Relaxed crystal structures

Zr6CO2 (P-31m), relaxed in r2SCAN+rVV10:
{"group": "P-31m", "cell": {"a": 5.669, "c": 5.216}, "sites": [["Zr", "6k", 0.3303, 0, 0.2499], ["C", "1a", 0, 0, 0], ["O", "2d", "1/3", "2/3", 0.5]]}

Zr6ON2 (Pnnm), relaxed in r2SCAN+rVV10:
{"group": "Pnnm", "cell": {"a": 5.184, "b": 5.648, "c": 9.826}, "sites": [["Zr", "4g", 0.2405, 0.3346, 0], ["Zr", "8h", 0.2513, 0.8353, 0.1698], ["O", "2a", 0, 0, 0], ["N", "4f", 0, 0.5, 0.1643]]}

Zr6ON2 (P-31m), relaxed in r2SCAN+rVV10:
{"group": "P-31m", "cell": {"a": 5.634, "c": 5.195}, "sites": [["Zr", "6k", 0.3351, 0, 0.2558], ["O", "1a", 0, 0, 0], ["N", "2d", "1/3", "2/3", 0.5]]}

HfZr4N4 (I4/m), relaxed in r2SCAN+rVV10:
{"group": "I4/m", "cell": {"a": 7.162, "c": 4.649}, "sites": [["Hf", "2a", 0, 0, 0], ["Zr", "8h", 0.1934, 0.3954, 0], ["N", "8h", 0.0987, 0.7019, 0]]}

HfZr4N4 (C2/m), relaxed in r2SCAN+rVV10:
{"group": "C2/m", "cell": {"a": 10.7, "b": 3.231, "c": 7.949, "beta": 119.77}, "sites": [["Hf", "2c", 0, 0, 0.5], ["Zr", "4i", 0.2006, 0, 0.3003], ["Zr", "4i", 0.3931, 0, 0.1023], ["N", "4i", 0.8028, 0, 0.2077], ["N", "4i", 0.5989, 0, 0.4067]]}

HfZr4N4 (I4/m), relaxed in PBEsol:
{"group": "I4/m", "cell": {"a": 7.143, "c": 4.604}, "sites": [["Hf", "2a", 0, 0, 0], ["Zr", "8h", 0.1915, 0.3944, 0], ["N", "8h", 0.0993, 0.7018, 0]]}

Zr6NiGa2 (P-62m), relaxed in r2SCAN+rVV10:
{"group": "P-62m", "cell": {"a": 7.792, "c": 3.382}, "sites": [["Zr", "3f", 0.4052, 0, 0], ["Zr", "3g", 0.7474, 0, 0.5], ["Ni", "1a", 0, 0, 0], ["Ga", "2d", "1/3", "2/3", 0.5]]}

Hf2Zr3N4 (P-3m1), relaxed in r2SCAN+rVV10:
{"group": "P-3m1", "cell": {"a": 3.222, "c": 13.16}, "sites": [["Hf", "2d", "1/3", "2/3", 0.2011], ["Zr", "1a", 0, 0, 0], ["Zr", "2d", "1/3", "2/3", 0.5995], ["N", "2c", 0, 0, 0.2952], ["N", "2d", "1/3", "2/3", 0.8956]]}

Hf2Zr3N4 (C2/m), relaxed in r2SCAN+rVV10:
{"group": "C2/m", "cell": {"a": 10.673, "b": 3.208, "c": 7.918, "beta": 119.35}, "sites": [["Zr", "2c", 0, 0, 0.5], ["Hf", "4i", 0.2031, 0, 0.3026], ["Zr", "4i", 0.3956, 0, 0.103], ["N", "4i", 0.7983, 0, 0.2053], ["N", "4i", 0.6067, 0, 0.4064]]}
